Relaxed surfaces of Nb2W3N12Re3 (P-62m)

Miller indices refer to the conventional cell with roughly a = 5.0 Å, c = 10.4 Å. A slab's termination, or an adsorbate's site, needn't be the most stable one. Unless it was free, the lattice is the bulk crystal's, which may come from another functional.

A (0001) slab with N6Re3 beyond the crystal's formula (N18Nb2Re6W3), relaxed in PBEsol:
29
Lattice="4.9354 0 0 -2.4677 4.2742 0 0 0 27.5948" pbc="T T F"
N 3.299 0 7.456
N 0.818 1.417 7.456
N -1.65 2.857 7.456
Re 1.663 0 8.625
Re -0.831 1.44 8.625
Re 1.636 2.834 8.625
N 3.322 0 9.891
N 0.807 1.397 9.891
N -1.661 2.877 9.891
Nb 0 0 11.31
N 1.628 0 12.526
N -0.814 1.41 12.526
N 1.654 2.864 12.526
W 3.253 0 13.797
W 0.841 1.457 13.797
W -1.627 2.817 13.797
N 1.628 0 15.069
N -0.814 1.41 15.069
N 1.654 2.864 15.069
Nb 0 0 16.284
N 3.322 0 17.704
N 0.807 1.397 17.704
N -1.661 2.877 17.704
Re 1.663 0 18.969
Re -0.831 1.44 18.969
Re 1.636 2.834 18.969
N 3.299 0 20.139
N 0.818 1.417 20.139
N -1.65 2.857 20.139

A (0001) slab with N10Re6 beyond the crystal's formula (N34Nb4Re12W6), relaxed in PBEsol:
56
Lattice="4.9354 0 0 0 8.5484 0 0 0 27.5948" pbc="T T F"
N 3.299 2.866 7.443
N 0.823 1.387 7.468
N 0.827 4.326 7.463
N 3.273 5.736 7.488
N 3.291 8.53 7.492
Re 1.665 0.034 8.621
Re 1.652 2.85 8.62
Re 1.635 5.701 8.615
Re 4.057 7.117 8.643
Re 4.111 1.447 8.652
Re 4.131 4.287 8.652
N 0.807 7.147 9.82
N 3.312 0.012 9.926
N 0.812 1.417 9.906
N 3.276 2.883 9.888
N 0.86 4.282 9.898
N 3.261 5.68 9.917
Nb 2.477 4.267 11.334
Nb 0.018 8.529 11.283
N 4.14 1.387 12.528
N 1.664 2.849 12.526
N 4.11 4.261 12.526
N 1.663 5.676 12.528
N 4.138 7.129 12.523
N 1.638 8.533 12.524
W 0.852 1.439 13.797
W 3.323 2.799 13.797
W 0.797 4.261 13.797
W 3.323 5.722 13.797
W 0.852 7.082 13.797
W 3.268 8.534 13.797
N 4.14 1.387 15.067
N 1.664 2.849 15.069
N 4.11 4.261 15.069
N 1.663 5.676 15.067
N 4.138 7.129 15.072
N 1.638 8.533 15.071
Nb 2.477 4.267 16.261
Nb 0.018 8.529 16.312
N 3.312 0.012 17.669
N 0.812 1.417 17.689
N 3.276 2.883 17.707
N 0.86 4.282 17.697
N 3.261 5.68 17.677
N 0.807 7.147 17.775
Re 4.111 1.447 18.943
Re 4.131 4.287 18.943
Re 1.665 0.034 18.973
Re 1.652 2.85 18.975
Re 1.635 5.701 18.98
Re 4.057 7.117 18.951
N 0.823 1.387 20.127
N 0.827 4.326 20.132
N 3.273 5.736 20.107
N 3.291 8.53 20.103
N 3.299 2.866 20.151

A (0001) slab with N4Re3 beyond the crystal's formula (N16Nb2Re6W3), relaxed in PBEsol:
27
Lattice="4.9354 0 0 -2.4677 4.2742 0 0 0 27.5948" pbc="T T F"
N 3.274 2.833 7.479
N 0.816 4.251 7.479
Re 4.055 1.415 8.633
Re 1.642 2.844 8.63
Re -0.802 4.219 8.633
N 0.802 1.388 9.808
N 3.255 2.858 9.923
N 0.847 4.248 9.923
Nb 0.022 0.038 11.312
N 1.649 0.037 12.521
N -0.792 1.446 12.521
N 1.676 2.903 12.528
W 3.276 0.036 13.797
W 0.861 1.492 13.797
W -1.607 2.855 13.797
N 1.649 0.037 15.074
N -0.792 1.446 15.074
N 1.676 2.903 15.067
Nb 0.022 0.038 16.283
N 3.255 2.858 17.671
N 0.847 4.248 17.671
N 0.802 1.388 17.787
Re 4.055 1.415 18.962
Re 1.642 2.844 18.965
Re -0.802 4.219 18.962
N 3.274 2.833 20.116
N 0.816 4.251 20.116
